Relaxed structures: P6/mmm NbAu2(11-20) on I41/a SrWO4(001)

4 cells of NbAu2(11-20) on 3 of SrWO4(001), with [0001] along [100]; the film is strained by +0.7% and −1.1% in the plane and +0.2% along its normal. The learned potential PET-MAD placed the film on the substrate, for up to three pairs of terminations. DFT then relaxed up to 6 Å on each side of the interface, with the rest of the substrate held and the rest of the film rigid, and the same atoms of each slab alone.

The interface (40 Au, 20 Nb, 84 O, 21 Sr and 21 W atoms), relaxed in r2SCAN+rVV10:
186
Lattice="5.4062 0 0 0 16.2186 0 0 0 44.8" pbc="T T F"
O 4.549 1.18 6.775
O 0.85 4.234 6.774
O 4.549 6.586 6.775
O 0.85 9.64 6.774
O 4.549 11.992 6.775
O 0.85 15.046 6.774
Sr 2.697 2.704 7.726
Sr 2.697 8.11 7.726
Sr 2.697 13.516 7.726
W 5.401 0.002 7.775
W 5.401 5.408 7.775
W 5.401 10.814 7.775
O 1.288 0.875 8.693
O 4.111 4.533 8.692
O 1.288 6.281 8.693
O 4.111 9.939 8.692
O 1.288 11.687 8.693
O 4.111 15.345 8.692
O 4.134 1.89 9.681
O 1.267 3.517 9.682
O 4.134 7.296 9.681
O 1.267 8.923 9.682
O 4.134 12.702 9.681
O 1.267 14.33 9.682
W 5.404 2.703 10.643
W 5.404 8.109 10.643
W 5.404 13.515 10.643
Sr 2.701 0 10.655
Sr 2.701 5.406 10.655
Sr 2.701 10.813 10.655
O 0.777 1.449 11.642
O 4.627 3.958 11.642
O 0.777 6.855 11.642
O 4.627 9.364 11.642
O 0.777 12.262 11.642
O 4.627 14.77 11.642
O 3.48 1.431 12.642
O 1.926 3.975 12.642
O 3.48 6.837 12.642
O 1.926 9.382 12.642
O 3.48 12.243 12.642
O 1.926 14.788 12.642
Sr 0 0 13.63
W 2.703 2.703 13.63
Sr 0 5.406 13.63
W 2.703 8.109 13.63
Sr 0 10.812 13.63
W 2.703 13.515 13.63
O 1.431 1.926 14.619
O 3.975 3.48 14.619
O 1.431 7.332 14.619
O 3.975 8.886 14.619
O 1.431 12.738 14.619
O 3.975 14.293 14.619
O 3.975 0.777 15.602
O 1.431 4.629 15.602
O 3.975 6.183 15.602
O 1.431 10.035 15.602
O 3.975 11.59 15.602
O 1.431 15.441 15.602
W 2.703 0 16.591
Sr 0 2.703 16.591
W 2.703 5.406 16.591
Sr 0 8.109 16.591
W 2.703 10.812 16.591
Sr 0 13.515 16.591
O 1.926 1.272 17.579
O 3.48 4.134 17.579
O 1.926 6.678 17.579
O 3.48 9.54 17.579
O 1.926 12.085 17.579
O 3.48 14.946 17.579
O 4.629 1.272 18.563
O 0.777 4.134 18.563
O 4.629 6.678 18.563
O 0.777 9.54 18.563
O 4.629 12.085 18.563
O 0.777 14.946 18.563
W 0 0 19.552
Sr 2.703 2.703 19.552
W 0 5.406 19.552
Sr 2.703 8.109 19.552
W 0 10.812 19.552
Sr 2.703 13.515 19.552
O 1.272 0.777 20.54
O 4.134 4.629 20.54
O 1.272 6.183 20.54
O 4.134 10.035 20.54
O 1.272 11.59 20.54
O 4.134 15.441 20.54
O 4.215 1.873 21.38
O 1.227 3.555 21.426
O 4.105 7.392 21.545
O 1.329 8.919 21.61
O 1.266 14.185 21.568
O 4.109 12.755 21.695
W 5.405 2.712 22.402
Sr 2.682 5.483 22.499
W 5.393 8.158 22.519
Sr 2.704 16.085 22.462
W 0.03 13.483 22.649
Sr 2.707 10.848 22.658
O 0.946 1.538 23.373
O 4.55 3.966 23.362
O 0.703 6.878 23.506
O 4.664 14.818 23.534
O 4.682 9.416 23.569
O 0.705 12.112 23.604
O 3.642 1.416 24.071
O 1.885 4.061 24.341
O 1.822 14.562 24.458
O 3.33 6.723 24.735
W 2.841 2.7 25.06
O 2.184 9.483 25.125
O 3.563 12.511 25.125
Sr 0.113 0.252 25.301
Sr 5.394 5.301 25.393
Sr 5.355 10.775 25.622
W 2.715 7.939 25.889
W 2.76 13.931 25.868
O 4.16 3.308 26.041
O 1.784 1.871 26.197
O 1.128 7.176 26.474
O 4.026 15.039 26.569
O 4.345 8.339 26.729
O 1.491 15.303 26.846
Au 2.497 12.607 28.245
Au 2.831 4.692 28.414
Nb 1.452 7.119 28.474
Nb 3.973 7.344 28.52
Au 2.539 9.875 28.549
Au 5.217 12.634 28.505
Au 5.241 1.673 28.591
Au 2.548 1.935 28.624
Au 0.115 4.463 28.558
Au 5.289 9.959 28.661
Nb 1.255 15.215 28.667
Nb 4.014 15.222 28.675
Au 2.613 13.812 30.825
Au 2.629 0.344 30.88
Au 5.325 0.347 30.945
Nb 1.256 3.086 30.9
Nb 3.988 3.092 30.858
Au 2.623 5.784 30.906
Au 5.325 5.789 30.893
Au 2.666 8.481 30.898
Au 5.369 8.462 30.894
Nb 1.28 11.197 30.882
Nb 3.915 11.195 30.857
Au 5.304 13.871 30.927
Au 2.622 1.722 33.21
Au 5.325 1.722 33.21
Au 2.623 4.421 33.21
Au 5.326 4.421 33.21
Nb 1.271 7.126 33.21
Nb 3.974 7.126 33.21
Au 2.622 9.832 33.21
Au 5.325 9.832 33.21
Au 2.623 12.53 33.21
Au 5.326 12.53 33.21
Nb 1.271 15.235 33.21
Nb 3.974 15.235 33.21
Au 2.625 0.381 35.507
Au 5.328 0.381 35.507
Au 2.62 5.762 35.507
Au 5.323 5.762 35.507
Au 2.625 8.49 35.507
Au 5.328 8.49 35.507
Au 2.62 13.871 35.507
Au 5.323 13.871 35.507
Nb 1.269 3.073 35.62
Nb 3.972 3.073 35.62
Nb 1.269 11.182 35.62
Nb 3.972 11.182 35.62
Nb 1.274 7.13 37.661
Nb 3.977 7.13 37.661
Nb 1.274 15.239 37.661
Nb 3.977 15.239 37.661
Au 2.627 1.629 37.976
Au 5.33 1.629 37.976
Au 2.625 4.519 37.976
Au 5.328 4.519 37.976
Au 2.627 9.738 37.976
Au 5.33 9.738 37.976
Au 2.625 12.628 37.976
Au 5.328 12.628 37.976

The strained slab of P6/mmm NbAu2(11-20) alone (40 Au and 20 Nb atoms), relaxed in r2SCAN+rVV10:
60
Lattice="5.4062 0 0 0 16.2186 0 0 0 23.04" pbc="T T F"
Au 2.685 1.7 6.777
Au 5.388 1.696 6.775
Au 2.683 4.546 6.777
Au 5.386 4.542 6.779
Au 2.685 9.806 6.775
Au 5.388 9.809 6.778
Au 2.683 12.652 6.779
Au 5.386 12.655 6.777
Nb 1.333 7.176 7.062
Nb 4.036 7.177 7.062
Nb 1.335 15.286 7.062
Nb 4.034 15.285 7.062
Nb 1.331 3.122 9.113
Nb 4.036 3.122 9.114
Nb 1.332 11.232 9.114
Nb 4.035 11.232 9.113
Au 2.685 0.431 9.222
Au 5.388 0.431 9.222
Au 2.683 5.814 9.222
Au 5.386 5.814 9.223
Au 2.685 8.54 9.222
Au 5.388 8.54 9.222
Au 2.683 13.923 9.223
Au 5.386 13.923 9.222
Au 2.683 1.773 11.524
Au 5.386 1.773 11.524
Au 2.683 4.471 11.524
Au 5.386 4.471 11.524
Nb 1.332 7.176 11.524
Nb 4.035 7.176 11.524
Au 2.683 9.882 11.524
Au 5.386 9.882 11.524
Au 2.683 12.58 11.524
Au 5.386 12.58 11.524
Nb 1.332 15.286 11.524
Nb 4.035 15.286 11.524
Au 2.686 0.431 13.822
Au 5.389 0.431 13.822
Au 2.681 5.812 13.821
Au 5.384 5.812 13.821
Au 2.686 8.541 13.822
Au 5.389 8.541 13.822
Au 2.681 13.921 13.821
Au 5.384 13.921 13.821
Nb 1.329 3.123 13.935
Nb 4.033 3.123 13.935
Nb 1.329 11.232 13.935
Nb 4.033 11.232 13.935
Nb 1.334 7.18 15.976
Nb 4.037 7.18 15.976
Nb 1.334 15.289 15.976
Nb 4.037 15.289 15.976
Au 2.687 1.679 16.291
Au 5.391 1.679 16.291
Au 2.685 4.569 16.291
Au 5.388 4.569 16.291
Au 2.687 9.788 16.291
Au 5.391 9.788 16.291
Au 2.685 12.679 16.291
Au 5.388 12.679 16.291
